Relaxed crystal structures

Sr7Cu16MgO24 (C2), relaxed in r2SCAN+U:
{"group": "C2", "cell": {"a": 12.143, "b": 13.815, "c": 8.21, "beta": 115.57}, "sites": [["Sr", "2a", 0, 0, 0], ["Sr", "2a", 0, 0.2541, 0], ["Sr", "2a", 0, 0.7441, 0], ["Sr", "4c", 0.2489, 0.2467, 0.5033], ["Sr", "4c", 0.249, 0.9955, 0.4992], ["Cu", "4c", 0.0003, 0.8721, 0.3312], ["Cu", "4c", 0.0008, 0.1233, 0.6669], ["Cu", "4c", 0.0019, 0.6133, 0.6713], ["Cu", "4c", 0.0028, 0.381, 0.3321], ["Cu", "4c", 0.2449, 0.6145, 0.1595], ["Cu", "4c", 0.2466, 0.3809, 0.1699], ["Cu", "4c", 0.2468, 0.3822, 0.8382], ["Cu", "4c", 0.2477, 0.1275, 0.1706], ["Mg", "2a", 0, 0.499, 0], ["O", "4c", 0.1086, 0.5897, 0.2169], ["O", "4c", 0.117, 0.4016, 0.9226], ["O", "4c", 0.1217, 0.871, 0.5823], ["O", "4c", 0.1232, 0.1201, 0.2508], ["O", "4c", 0.1226, 0.3766, 0.591], ["O", "4c", 0.1229, 0.621, 0.5776], ["O", "4c", 0.1254, 0.8658, 0.2448], ["O", "4c", 0.1264, 0.1204, 0.5877], ["O", "4c", 0.128, 0.1321, 0.9153], ["O", "4c", 0.1291, 0.3628, 0.2601], ["O", "4c", 0.1302, 0.6337, 0.9101], ["O", "4c", 0.1309, 0.8828, 0.9143]]}

Sr7Cu16MgO24 (Cm), relaxed in r2SCAN+U:
{"group": "Cm", "cell": {"a": 12.207, "b": 13.732, "c": 8.243, "beta": 115.95}, "sites": [["Mg", "2a", 0.0122, 0, -0.044], ["Sr", "2a", 0.5019, 0, -0.0009], ["Sr", "4b", -0.001, 0.2442, 0.0015], ["Sr", "2a", 0.2503, 0, 0.4963], ["Sr", "2a", 0.75, 0, 0.4986], ["Sr", "4b", 0.2487, 0.2491, 0.4989], ["Cu", "4b", 0.2506, 0.1199, 0.8328], ["Cu", "4b", 0.7544, 0.1174, 0.8369], ["Cu", "4b", 0.5009, 0.1251, 0.3329], ["Cu", "4b", -0.0001, 0.1185, 0.3293], ["Cu", "4b", 0.7487, 0.1274, 0.1672], ["Cu", "4b", 0.2487, 0.119, 0.166], ["Cu", "4b", 1.0001, 0.1198, 0.6656], ["Cu", "4b", 0.5008, 0.1272, 0.6673], ["O", "4b", 0.1221, 0.119, 0.2422], ["O", "4b", 0.624, 0.1274, 0.2488], ["O", "4b", 0.3756, 0.1285, 0.7502], ["O", "4b", 0.8864, 0.1081, 0.7686], ["O", "4b", 0.1256, 0.109, 0.9152], ["O", "4b", 0.6283, 0.1279, 0.9141], ["O", "4b", 0.3779, 0.1255, 0.4152], ["O", "4b", 0.8774, 0.1253, 0.4165], ["O", "4b", 0.8713, 0.1248, 0.0869], ["O", "4b", 0.3719, 0.1235, 0.084], ["O", "4b", 0.123, 0.1233, 0.583], ["O", "4b", 0.6256, 0.1247, 0.5864]]}

Sr7Cu16NbO24 (P1), relaxed in r2SCAN+U:
{"group": "P1", "cell": {"a": 8.249, "b": 9.186, "c": 9.308, "alpha": 98.22, "beta": 74.08, "gamma": 74.55}, "sites": [["Nb", "1a", 0.9938, 0.0158, -0.0124], ["Sr", "1a", 0.0085, 0.2629, 0.7428], ["Sr", "1a", 0.0038, 0.5015, 0.4964], ["Sr", "1a", -0.0044, 0.7532, 0.2425], ["Sr", "1a", 0.5025, 0.497, 0.0017], ["Sr", "1a", 0.5114, 0.7367, 0.75], ["Sr", "1a", 0.4944, 0.0017, 0.5082], ["Sr", "1a", 0.4795, 0.2523, 0.2662], ["Cu", "1a", 0.1634, 0.372, 0.1198], ["Cu", "1a", 0.1753, 0.6211, 0.88], ["Cu", "1a", 0.8432, 0.6419, 0.8701], ["Cu", "1a", 0.8263, 0.3662, 0.1347], ["Cu", "1a", 0.161, 0.8663, 0.6359], ["Cu", "1a", 0.162, 0.1201, 0.3754], ["Cu", "1a", 0.8261, 0.1301, 0.3631], ["Cu", "1a", 0.8341, 0.879, 0.6195], ["Cu", "1a", 0.654, 0.8943, 0.1296], ["Cu", "1a", 0.6624, 0.1115, 0.8831], ["Cu", "1a", 0.334, 0.1068, 0.8946], ["Cu", "1a", 0.3325, 0.8759, 0.1097], ["Cu", "1a", 0.6825, 0.368, 0.6228], ["Cu", "1a", 0.6639, 0.6245, 0.3769], ["Cu", "1a", 0.3295, 0.6285, 0.3721], ["Cu", "1a", 0.342, 0.381, 0.6324], ["O", "1a", 0.7707, 0.1899, 0.0308], ["O", "1a", 0.2126, -0.0395, 0.8139], ["O", "1a", 0.0651, 0.2477, -0.0029], ["O", "1a", 0.0856, 0.5194, 0.7498], ["O", "1a", 0.9027, 0.8487, 0.986], ["O", "1a", 0.9119, 0.5073, 0.2366], ["O", "1a", 0.7526, 0.7399, 0.5034], ["O", "1a", 0.2422, 0.4961, 0.2549], ["O", "1a", 0.0849, 0.7684, 0.487], ["O", "1a", 0.0584, 0.014, 0.1669], ["O", "1a", 0.9215, 0.2481, 0.4807], ["O", "1a", 0.9177, 1.0126, 0.7501], ["O", "1a", 0.263, 0.7203, 0.0165], ["O", "1a", 0.764, 0.4913, 0.7548], ["O", "1a", 0.5947, 0.7576, -0.0028], ["O", "1a", 0.5892, -0.0051, 0.7443], ["O", "1a", 0.4208, 0.2475, 1.0084], ["O", "1a", 0.3983, 0.9978, 0.2473], ["O", "1a", 0.2538, 0.2544, 0.5204], ["O", "1a", 0.7246, -0.0098, 0.2833], ["O", "1a", 0.5876, 0.2524, 0.5017], ["O", "1a", 0.5779, 0.4994, 0.2541], ["O", "1a", 0.4104, 0.749, 0.5072], ["O", "1a", 0.4487, 0.4863, 0.745]]}

Sr7Cu16GaO24 (P1), relaxed in r2SCAN+U:
{"group": "P1", "cell": {"a": 8.231, "b": 9.327, "c": 9.097, "alpha": 97.3, "beta": 73.02, "gamma": 74.23}, "sites": [["Ga", "1a", 0.9965, 0.0659, 0.0359], ["Sr", "1a", -0.0056, 0.2439, 0.741], ["Sr", "1a", -0.0021, 0.5035, 0.5007], ["Sr", "1a", 0.0107, 0.7608, 0.2356], ["Sr", "1a", 0.5048, 0.4929, -0.0012], ["Sr", "1a", 0.5, 0.7405, 0.7545], ["Sr", "1a", 0.4978, -0.0016, 0.4947], ["Sr", "1a", 0.5043, 0.2531, 0.2541], ["Cu", "1a", 0.1653, 0.3795, 0.1341], ["Cu", "1a", 0.177, 0.6188, 0.8715], ["Cu", "1a", 0.8417, 0.6099, 0.8735], ["Cu", "1a", 0.8269, 0.3849, 0.1308], ["Cu", "1a", 0.146, 0.8714, 0.6578], ["Cu", "1a", 0.1756, 0.1289, 0.3503], ["Cu", "1a", 0.8402, 0.1302, 0.3577], ["Cu", "1a", 0.8224, 0.8811, 0.62], ["Cu", "1a", 0.6941, 0.8811, 0.0953], ["Cu", "1a", 0.6626, 0.1191, 0.8829], ["Cu", "1a", 0.3227, 0.1155, 0.8956], ["Cu", "1a", 0.3559, 0.8692, 0.108], ["Cu", "1a", 0.6705, 0.3663, 0.6157], ["Cu", "1a", 0.6621, 0.6342, 0.3773], ["Cu", "1a", 0.3267, 0.633, 0.3832], ["Cu", "1a", 0.3319, 0.3631, 0.6256], ["O", "1a", 0.7731, 0.2336, 0.0022], ["O", "1a", 0.1888, -0.0144, 0.8318], ["O", "1a", 0.0755, 0.2525, 0.017], ["O", "1a", 0.0891, 0.4932, 0.7489], ["O", "1a", 0.9295, 0.7312, 0.9916], ["O", "1a", 0.9136, 0.5093, 0.2475], ["O", "1a", 0.7479, 0.7598, 0.4907], ["O", "1a", 0.2514, 0.5001, 0.2578], ["O", "1a", 0.0804, 0.7624, 0.5045], ["O", "1a", 0.1192, 0.0149, 0.1879], ["O", "1a", 0.9236, 0.2503, 0.4863], ["O", "1a", 0.8985, 1.0048, 0.7419], ["O", "1a", 0.2757, 0.7206, 0.0043], ["O", "1a", 0.7515, 0.4911, 0.7463], ["O", "1a", 0.6026, 0.7419, 0.0008], ["O", "1a", 0.5669, -0.0016, 0.7595], ["O", "1a", 0.4135, 0.2484, 1.002], ["O", "1a", 0.4399, 0.9996, 0.2328], ["O", "1a", 0.2502, 0.2328, 0.5007], ["O", "1a", 0.804, 0.0164, 0.178], ["O", "1a", 0.5758, 0.2408, 0.5053], ["O", "1a", 0.5798, 0.508, 0.2591], ["O", "1a", 0.402, 0.7597, 0.5153], ["O", "1a", 0.4208, 0.4905, 0.7411]]}

Sr7Cu16CoO24 (P1), relaxed in r2SCAN+U:
{"group": "P1", "cell": {"a": 8.228, "b": 9.318, "c": 9.108, "alpha": 97.25, "beta": 73.89, "gamma": 72.78}, "sites": [["Co", "1a", 1.018, 0.0456, 0.0057], ["Sr", "1a", 0.0004, 0.2462, 0.7477], ["Sr", "1a", -0.0005, 0.5041, 0.4991], ["Sr", "1a", -0.0011, 0.758, 0.2391], ["Sr", "1a", 0.5001, 0.4998, 0.0012], ["Sr", "1a", 0.5001, 0.7468, 0.7523], ["Sr", "1a", 0.4971, -0.0021, 0.4987], ["Sr", "1a", 0.5016, 0.2483, 0.2527], ["Cu", "1a", 0.1707, 0.3798, 0.1258], ["Cu", "1a", 0.1659, 0.6339, 0.8709], ["Cu", "1a", 0.8345, 0.6227, 0.8747], ["Cu", "1a", 0.8371, 0.3696, 0.1307], ["Cu", "1a", 0.1607, 0.8737, 0.6389], ["Cu", "1a", 0.1633, 0.1359, 0.357], ["Cu", "1a", 0.8302, 0.1276, 0.3634], ["Cu", "1a", 0.8312, 0.8765, 0.6196], ["Cu", "1a", 0.6686, 0.8823, 0.1181], ["Cu", "1a", 0.6754, 0.1148, 0.8826], ["Cu", "1a", 0.3359, 0.1204, 0.8836], ["Cu", "1a", 0.3319, 0.8779, 0.1136], ["Cu", "1a", 0.6673, 0.3758, 0.6222], ["Cu", "1a", 0.6666, 0.6278, 0.3746], ["Cu", "1a", 0.3326, 0.6265, 0.3766], ["Cu", "1a", 0.3315, 0.3716, 0.6253], ["O", "1a", 0.7825, 0.2124, 0.0142], ["O", "1a", 0.2237, -0.0085, 0.7933], ["O", "1a", 0.0892, 0.2558, 0.0023], ["O", "1a", 0.0857, 0.505, 0.7493], ["O", "1a", 0.9151, 0.7539, 0.9906], ["O", "1a", 0.9166, 0.5057, 0.2413], ["O", "1a", 0.7487, 0.7474, 0.5023], ["O", "1a", 0.2514, 0.4993, 0.2547], ["O", "1a", 0.0852, 0.7601, 0.4976], ["O", "1a", 0.0782, 0.0236, 0.211], ["O", "1a", 0.915, 0.2537, 0.4817], ["O", "1a", 0.9125, 1.0056, 0.7346], ["O", "1a", 0.2596, 0.7357, 0.0036], ["O", "1a", 0.7523, 0.4912, 0.7545], ["O", "1a", 0.5868, 0.7517, 0.0019], ["O", "1a", 0.5822, 0.0002, 0.7555], ["O", "1a", 0.4242, 0.2492, 0.998], ["O", "1a", 0.4094, 1.0045, 0.2375], ["O", "1a", 0.2469, 0.2426, 0.5032], ["O", "1a", 0.7381, -0.0051, 0.2637], ["O", "1a", 0.5829, 0.2493, 0.505], ["O", "1a", 0.5866, 0.4991, 0.2534], ["O", "1a", 0.4118, 0.7524, 0.5022], ["O", "1a", 0.4156, 0.4983, 0.7437]]}

Sr7Cu16CrO24 (Cm), relaxed in r2SCAN:
{"group": "Cm", "cell": {"a": 12.191, "b": 13.87, "c": 8.207, "beta": 115.54}, "sites": [["Sr", "2a", 0, 0, 0], ["Sr", "2a", 0.2476, 0, 0.5017], ["Sr", "2a", 0.4977, 0, 0.0015], ["Sr", "4b", 0.004, 0.2506, 0.0015], ["Sr", "4b", 0.2567, 0.2561, 0.5081], ["Cu", "4b", 0.002, 0.3827, 0.6729], ["Cu", "4b", 0.0041, 0.13, 0.3362], ["Cu", "4b", 0.2506, 0.1262, 0.1708], ["Cu", "4b", 0.2522, 0.1269, 0.8344], ["Cu", "4b", 0.2538, 0.3841, 0.1797], ["Cu", "4b", 0.2551, 0.3798, 0.8394], ["Cu", "4b", 0.498, 0.1261, 0.3339], ["Cu", "4b", 0.4984, 0.378, 0.6699], ["Cr", "2a", 0.6679, 0, 0.4624], ["O", "4b", 0.1238, 0.1277, 0.5896], ["O", "4b", 0.1274, 0.1287, 0.2531], ["O", "4b", 0.1283, 0.3908, 0.5889], ["O", "4b", 0.1302, 0.1244, 0.9178], ["O", "4b", 0.1304, 0.38, 0.9218], ["O", "4b", 0.1338, 0.3934, 0.2732], ["O", "4b", 0.374, 0.1281, 0.0874], ["O", "4b", 0.3743, 0.3759, 0.0915], ["O", "4b", 0.3767, 0.1247, 0.753], ["O", "4b", 0.3788, 0.126, 0.4209], ["O", "4b", 0.3817, 0.3673, 0.765], ["O", "4b", 0.3834, 0.3689, 0.4189]]}

Sr7Cu16MnO24 (C2), relaxed in r2SCAN+U:
{"group": "C2", "cell": {"a": 12.174, "b": 13.788, "c": 8.226, "beta": 115.67}, "sites": [["Sr", "2a", 0, 0, 0], ["Sr", "2a", 0, 0.2553, 0], ["Sr", "2a", 0, 0.5102, 0], ["Sr", "4c", 0.2489, 0.252, 0.4991], ["Sr", "4c", 0.2492, 0.503, 0.5022], ["Cu", "4c", 0.0004, 0.1279, 0.3317], ["Cu", "4c", 0.0003, 0.3796, 0.667], ["Cu", "4c", 0.0014, 0.8707, 0.6698], ["Cu", "4c", 0.0023, 0.6362, 0.3324], ["Cu", "4c", 0.2473, 0.6358, 0.169], ["Cu", "4c", 0.2466, 0.8719, 0.162], ["Cu", "4c", 0.2481, 0.3816, 0.1695], ["Cu", "4c", 0.2479, 0.6357, 0.8367], ["Mn", "2a", 0, 0.7565, 0], ["O", "4c", 0.113, 0.8542, 0.2257], ["O", "4c", 0.1201, 0.6513, 0.9205], ["O", "4c", 0.1219, 0.1275, 0.5831], ["O", "4c", 0.1225, 0.632, 0.5894], ["O", "4c", 0.1229, 0.8774, 0.5796], ["O", "4c", 0.1237, 0.3773, 0.2505], ["O", "4c", 0.125, 0.1228, 0.2463], ["O", "4c", 0.1252, 0.3774, 0.5869], ["O", "4c", 0.1277, 0.3858, 0.9154], ["O", "4c", 0.128, 0.6227, 0.2574], ["O", "4c", 0.1292, 0.8836, 0.9118], ["O", "4c", 0.1301, 0.1353, 0.9148]]}

Sr7Cu16ZnO24 (Cm), relaxed in r2SCAN+U:
{"group": "Cm", "cell": {"a": 12.238, "b": 13.795, "c": 8.234, "beta": 115.77}, "sites": [["Sr", "2a", 0, 0, 0], ["Sr", "2a", 0.2475, 0, 0.5017], ["Sr", "2a", 0.4979, 0, 0.0019], ["Sr", "4b", 0.0025, 0.2501, 0.0007], ["Sr", "4b", 0.2553, 0.2565, 0.5069], ["Cu", "4b", 0.001, 0.3815, 0.6717], ["Cu", "4b", 0.0034, 0.1292, 0.3364], ["Cu", "4b", 0.2505, 0.1262, 0.17], ["Cu", "4b", 0.2516, 0.1267, 0.8352], ["Cu", "4b", 0.2528, 0.3838, 0.1769], ["Cu", "4b", 0.2536, 0.3803, 0.8386], ["Cu", "4b", 0.4977, 0.3789, 0.668], ["Cu", "4b", 0.4993, 0.1246, 0.336], ["Zn", "2a", 0.6818, 0, 0.469], ["O", "4b", 0.1236, 0.1273, 0.589], ["O", "4b", 0.1259, 0.3894, 0.5874], ["O", "4b", 0.1269, 0.1287, 0.2527], ["O", "4b", 0.1293, 0.1243, 0.9178], ["O", "4b", 0.1292, 0.3794, 0.9212], ["O", "4b", 0.1323, 0.3912, 0.271], ["O", "4b", 0.3735, 0.3761, 0.0897], ["O", "4b", 0.3746, 0.1275, 0.0883], ["O", "4b", 0.3761, 0.1251, 0.7527], ["O", "4b", 0.3786, 0.1251, 0.4204], ["O", "4b", 0.3792, 0.3704, 0.7612], ["O", "4b", 0.3817, 0.3695, 0.4175]]}

Sr7Cu16ZnO24 (C2), relaxed in r2SCAN+U:
{"group": "C2", "cell": {"a": 12.134, "b": 13.856, "c": 8.201, "beta": 115.56}, "sites": [["Sr", "2a", 0, 0, 0], ["Sr", "2a", 0, 0.2548, 0], ["Sr", "2a", 0, 0.7438, 0], ["Sr", "4c", 0.2498, 0.2446, 0.507], ["Sr", "4c", 0.2487, 0.9936, 0.4989], ["Cu", "4c", -0.0001, 0.8716, 0.3307], ["Cu", "4c", 0.0009, 0.122, 0.6668], ["Cu", "4c", 0.0033, 0.6116, 0.6728], ["Cu", "4c", 0.004, 0.3802, 0.3321], ["Cu", "4c", 0.2441, 0.6131, 0.1563], ["Cu", "4c", 0.2456, 0.3802, 0.1714], ["Cu", "4c", 0.2464, 0.383, 0.8396], ["Cu", "4c", 0.2469, 0.1286, 0.1723], ["Zn", "2a", 0, 0.4994, 0], ["O", "4c", 0.1071, 0.5856, 0.2134], ["O", "4c", 0.1144, 0.4029, 0.9243], ["O", "4c", 0.1213, 0.8695, 0.5812], ["O", "4c", 0.1233, 0.1175, 0.2523], ["O", "4c", 0.1226, 0.3765, 0.5934], ["O", "4c", 0.1228, 0.6191, 0.5753], ["O", "4c", 0.125, 0.8646, 0.2432], ["O", "4c", 0.1274, 0.1182, 0.5894], ["O", "4c", 0.1277, 0.1327, 0.9159], ["O", "4c", 0.1319, 0.3567, 0.2665], ["O", "4c", 0.1316, 0.6399, 0.9079], ["O", "4c", 0.1323, 0.8854, 0.9137]]}

Sr7Cu16ZnO24 (Cm), relaxed in r2SCANh:
{"group": "Cm", "cell": {"a": 12.193, "b": 13.802, "c": 8.2, "beta": 115.86}, "sites": [["Sr", "2a", 0, 0, 0], ["Sr", "2a", 0.2477, 0, 0.5023], ["Sr", "2a", 0.4983, 0, 0.0025], ["Sr", "4b", 0.0023, 0.25, 0.0013], ["Sr", "4b", 0.2551, 0.2563, 0.507], ["Cu", "4b", 0.0008, 0.3812, 0.6724], ["Cu", "4b", 0.0036, 0.1289, 0.3367], ["Cu", "4b", 0.2505, 0.1262, 0.1708], ["Cu", "4b", 0.2518, 0.1265, 0.8356], ["Cu", "4b", 0.2527, 0.3833, 0.1776], ["Cu", "4b", 0.2537, 0.3801, 0.839], ["Cu", "4b", 0.4976, 0.3783, 0.6686], ["Cu", "4b", 0.4997, 0.1239, 0.3363], ["Zn", "2a", 0.6837, 0, 0.4716], ["O", "4b", 0.1235, 0.1272, 0.5897], ["O", "4b", 0.1255, 0.3897, 0.5882], ["O", "4b", 0.1269, 0.1285, 0.2532], ["O", "4b", 0.1294, 0.3793, 0.9215], ["O", "4b", 0.1296, 0.1245, 0.9183], ["O", "4b", 0.1326, 0.3914, 0.2718], ["O", "4b", 0.3732, 0.376, 0.0902], ["O", "4b", 0.3745, 0.1274, 0.0892], ["O", "4b", 0.3762, 0.1252, 0.7532], ["O", "4b", 0.3792, 0.125, 0.4207], ["O", "4b", 0.3787, 0.3708, 0.7605], ["O", "4b", 0.3821, 0.3693, 0.4178]]}

Sr7Cu16VO24 (P1), relaxed in r2SCAN+U:
{"group": "P1", "cell": {"a": 8.22, "b": 9.18, "c": 9.215, "alpha": 96.92, "beta": 72.98, "gamma": 73.3}, "sites": [["V", "1a", 0.9844, -0.0073, -0.0145], ["Sr", "1a", 0.002, 0.2472, 0.7476], ["Sr", "1a", 0.0038, 0.4953, 0.4942], ["Sr", "1a", -0.0031, 0.7603, 0.2436], ["Sr", "1a", 0.5069, 0.5001, 0.002], ["Sr", "1a", 0.5032, 0.7418, 0.7491], ["Sr", "1a", 0.4968, 0.0011, 0.5005], ["Sr", "1a", 0.4878, 0.249, 0.2588], ["Cu", "1a", 0.1694, 0.3877, 0.1184], ["Cu", "1a", 0.1721, 0.6349, 0.8697], ["Cu", "1a", 0.8379, 0.6414, 0.8636], ["Cu", "1a", 0.842, 0.3604, 0.1279], ["Cu", "1a", 0.1606, 0.869, 0.6377], ["Cu", "1a", 0.1606, 0.1186, 0.3713], ["Cu", "1a", 0.8327, 0.1313, 0.35], ["Cu", "1a", 0.8287, 0.873, 0.6248], ["Cu", "1a", 0.6589, 0.8855, 0.1203], ["Cu", "1a", 0.6648, 0.1128, 0.8855], ["Cu", "1a", 0.3224, 0.1178, 0.8909], ["Cu", "1a", 0.323, 0.8858, 0.1054], ["Cu", "1a", 0.6729, 0.3697, 0.6238], ["Cu", "1a", 0.6666, 0.6252, 0.3737], ["Cu", "1a", 0.3325, 0.6274, 0.3743], ["Cu", "1a", 0.3355, 0.3769, 0.629], ["O", "1a", 0.7844, 0.1955, 0.017], ["O", "1a", 0.2075, -0.0206, 0.8089], ["O", "1a", 0.0887, 0.2786, -0.0154], ["O", "1a", 0.0849, 0.5243, 0.7432], ["O", "1a", 0.923, 0.7953, 0.9793], ["O", "1a", 0.9138, 0.5085, 0.2353], ["O", "1a", 0.7505, 0.7464, 0.4999], ["O", "1a", 0.2492, 0.5014, 0.2536], ["O", "1a", 0.0832, 0.767, 0.4922], ["O", "1a", 0.0601, 0.0178, 0.1642], ["O", "1a", 0.9161, 0.2475, 0.4809], ["O", "1a", 0.9103, 0.9937, 0.7532], ["O", "1a", 0.264, 0.7271, 0.005], ["O", "1a", 0.7596, 0.4905, 0.7531], ["O", "1a", 0.5888, 0.7555, -0.0045], ["O", "1a", 0.5738, -0.0019, 0.7572], ["O", "1a", 0.4196, 0.2477, 0.9991], ["O", "1a", 0.4014, 0.9992, 0.2395], ["O", "1a", 0.2507, 0.2504, 0.5184], ["O", "1a", 0.73, -0.0035, 0.2614], ["O", "1a", 0.5871, 0.2489, 0.5026], ["O", "1a", 0.5882, 0.4941, 0.2525], ["O", "1a", 0.4119, 0.7494, 0.5035], ["O", "1a", 0.4234, 0.4947, 0.7492]]}

Sr7Cu16TiO24 (C2), relaxed in r2SCAN+U:
{"group": "C2", "cell": {"a": 12.274, "b": 13.837, "c": 8.236, "beta": 116.23}, "sites": [["Sr", "2a", 0, 0, 0], ["Sr", "2a", 0, 0.2447, 0], ["Sr", "2a", 0, 0.5033, 0], ["Sr", "4c", 0.2439, 0.2374, 0.4878], ["Sr", "4c", 0.2492, 0.9932, 0.4914], ["Cu", "4c", 0.0001, 0.3702, 0.6667], ["Cu", "4c", 0.0042, 0.8589, 0.671], ["Cu", "4c", 0.0052, 0.6297, 0.3339], ["Cu", "4c", 0.0058, 0.1171, 0.6692], ["Cu", "4c", 0.2444, 0.631, 0.1727], ["Cu", "4c", 0.2461, 0.6223, 0.8391], ["Cu", "4c", 0.2474, 0.3759, 0.1711], ["Cu", "4c", 0.2469, 0.8619, 0.1578], ["Ti", "2a", 0, 0.7532, 0], ["O", "4c", 0.0913, 0.6721, 0.9343], ["O", "4c", 0.1047, 0.8307, 0.2076], ["O", "4c", 0.1139, 0.111, 0.2482], ["O", "4c", 0.1214, 0.6221, 0.5958], ["O", "4c", 0.1232, 0.1156, 0.5802], ["O", "4c", 0.123, 0.3669, 0.25], ["O", "4c", 0.1227, 0.8654, 0.5752], ["O", "4c", 0.1266, 0.3643, 0.5896], ["O", "4c", 0.128, 0.3844, 0.9153], ["O", "4c", 0.1298, 0.8847, 0.9096], ["O", "4c", 0.134, 0.6048, 0.2721], ["O", "4c", 0.1379, 0.1357, 0.9156]]}

Sr7Cu16FeO24 (Cm), relaxed in r2SCAN+U:
{"group": "Cm", "cell": {"a": 12.236, "b": 13.815, "c": 8.234, "beta": 115.76}, "sites": [["Sr", "2a", 0, 0, 0], ["Sr", "2a", 0.2478, 0, 0.5021], ["Sr", "2a", 0.4981, 0, 0.0018], ["Sr", "4b", 0.0026, 0.2503, 0.0015], ["Sr", "4b", 0.2553, 0.2554, 0.5071], ["Cu", "4b", 0.0012, 0.3811, 0.6719], ["Cu", "4b", 0.0034, 0.129, 0.3367], ["Cu", "4b", 0.2505, 0.126, 0.1702], ["Cu", "4b", 0.2516, 0.1264, 0.8355], ["Cu", "4b", 0.253, 0.3834, 0.1769], ["Cu", "4b", 0.2538, 0.3802, 0.8388], ["Cu", "4b", 0.4976, 0.3786, 0.6684], ["Cu", "4b", 0.4989, 0.123, 0.3357], ["Fe", "2a", 0.6842, 0, 0.4692], ["O", "4b", 0.1235, 0.1272, 0.5893], ["O", "4b", 0.1263, 0.39, 0.5875], ["O", "4b", 0.1269, 0.1284, 0.253], ["O", "4b", 0.1292, 0.1243, 0.9181], ["O", "4b", 0.1293, 0.3793, 0.9211], ["O", "4b", 0.1327, 0.3907, 0.2709], ["O", "4b", 0.3744, 0.1271, 0.0882], ["O", "4b", 0.3737, 0.376, 0.0899], ["O", "4b", 0.3762, 0.1249, 0.753], ["O", "4b", 0.3785, 0.125, 0.4208], ["O", "4b", 0.3793, 0.3694, 0.7615], ["O", "4b", 0.3815, 0.3694, 0.4178]]}

Sr7Cu16FeO24 (C2), relaxed in r2SCAN+U:
{"group": "C2", "cell": {"a": 12.154, "b": 13.836, "c": 8.21, "beta": 115.67}, "sites": [["Sr", "2a", 0, 0, 0], ["Sr", "2a", 0, 0.2534, 0], ["Sr", "2a", 0, 0.7448, 0], ["Sr", "4c", 0.249, 0.2466, 0.504], ["Sr", "4c", 0.2493, 0.9955, 0.5], ["Cu", "4c", 0.0002, 0.8723, 0.3313], ["Cu", "4c", 0.0008, 0.1229, 0.6668], ["Cu", "4c", 0.0025, 0.6139, 0.6717], ["Cu", "4c", 0.0029, 0.3808, 0.3321], ["Cu", "4c", 0.2446, 0.6149, 0.1583], ["Cu", "4c", 0.2466, 0.3806, 0.1701], ["Cu", "4c", 0.247, 0.3819, 0.8381], ["Cu", "4c", 0.2473, 0.1278, 0.1713], ["Fe", "2a", 0, 0.4976, 0], ["O", "4c", 0.1078, 0.5922, 0.2154], ["O", "4c", 0.1167, 0.3998, 0.9227], ["O", "4c", 0.1217, 0.871, 0.5823], ["O", "4c", 0.1233, 0.1198, 0.2516], ["O", "4c", 0.1227, 0.3767, 0.5913], ["O", "4c", 0.1229, 0.6206, 0.5767], ["O", "4c", 0.1252, 0.8664, 0.2452], ["O", "4c", 0.1267, 0.1201, 0.5883], ["O", "4c", 0.1277, 0.1313, 0.9157], ["O", "4c", 0.1293, 0.3624, 0.2605], ["O", "4c", 0.1309, 0.6365, 0.9091], ["O", "4c", 0.1312, 0.8833, 0.9145]]}

Sr7Cu16TiO24 (Cm), relaxed in r2SCAN:
{"group": "Cm", "cell": {"a": 12.192, "b": 13.714, "c": 8.235, "beta": 115.8}, "sites": [["Sr", "2a", 0, 0, 0], ["Sr", "2a", 0.2467, 0, 0.4988], ["Sr", "2a", 0.4954, 0, 0.0009], ["Sr", "4b", 0.254, 0.2535, 0.497], ["Sr", "4b", 0.499, 0.2492, 0.9949], ["Cu", "4b", 0.0021, 0.1302, 0.3284], ["Cu", "4b", 0.2456, 0.1285, 0.8311], ["Cu", "4b", 0.2468, 0.3869, 0.8362], ["Cu", "4b", 0.2481, 0.1263, 0.1635], ["Cu", "4b", 0.2522, 0.3881, 0.1755], ["Cu", "4b", 0.4922, 0.387, 0.657], ["Cu", "4b", 0.496, 0.1146, 0.6709], ["Cu", "4b", 0.498, 0.1146, 0.3338], ["Ti", "2a", 0.7161, 0, 0.5225], ["O", "4b", 0.1181, 0.1238, 0.9067], ["O", "4b", 0.1202, 0.1304, 0.5833], ["O", "4b", 0.1249, 0.1313, 0.2476], ["O", "4b", 0.1246, 0.4043, 0.5861], ["O", "4b", 0.1275, 0.3788, 0.9295], ["O", "4b", 0.1434, 0.4021, 0.2955], ["O", "4b", 0.3505, 0.4017, 0.708], ["O", "4b", 0.3691, 0.1304, 0.7505], ["O", "4b", 0.3726, 0.3746, 0.0782], ["O", "4b", 0.3735, 0.1267, 0.0828], ["O", "4b", 0.3745, 0.1247, 0.4124], ["O", "4b", 0.3817, 0.3746, 0.4098]]}
